Relaxed crystal structures

CuPO3 (P212121), relaxed in r2SCAN:
{"group": "P2_12_12_1", "cell": {"a": 13.111, "b": 5.019, "c": 4.24}, "sites": [["Cu", "4a", 0.476, 0.3502, 0.1085], ["P", "4a", 0.322, 0.0572, 0.4589], ["O", "4a", 0.2377, 0.1283, 0.7138], ["O", "4a", 0.3514, 0.314, 0.3049], ["O", "4a", 0.4031, 0.8896, 0.6114]]}

Cu2WO4 (I41/a), relaxed in r2SCAN+U:
{"group": "I4_1/a", "origin": 2, "cell": {"a": 10.623, "c": 4.771}, "sites": [["W", "4a", 0, 0.25, 0.125], ["Cu", "8d", 0, 0, 0.5], ["O", "16f", 0.0776, 0.1365, 0.3406]]}

Cu2MoO4 (P-1), relaxed in r2SCAN+U:
{"group": "P-1", "cell": {"a": 5.885, "b": 7.856, "c": 8.147, "alpha": 110.96, "beta": 95.52, "gamma": 93.34}, "sites": [["Cu", "1a", 0, 0, 0], ["Cu", "1b", 0, 0, 0.5], ["Cu", "2i", 0.132, 0.3632, 0.0443], ["Cu", "2i", 0.1446, 0.2429, 0.3378], ["Cu", "2i", 0.2234, 0.6904, 0.3926], ["Mo", "2i", 0.3369, 0.6368, 0.7755], ["Mo", "2i", 0.4965, 0.0714, 0.8175], ["O", "2i", 0.1325, 0.6642, 0.6011], ["O", "2i", 0.1304, 0.5328, 0.8678], ["O", "2i", 0.2552, 0.066, 0.6687], ["O", "2i", 0.2733, 0.8221, 0.244], ["O", "2i", 0.2899, 0.9193, 0.946], ["O", "2i", 0.4244, 0.2866, 0.0084], ["O", "2i", 0.4341, 0.1736, 0.2874], ["O", "2i", 0.4896, 0.4606, 0.6609]]}

Cu2MoO4 (I-42d), relaxed in r2SCAN+U:
{"group": "I-42d", "cell": {"a": 7.496, "c": 6.693}, "sites": [["Cu", "8d", 0.1271, 0.25, 0.125], ["Mo", "4b", 0, 0, 0.5], ["O", "16e", 0.3082, 0.4549, 0.1505]]}
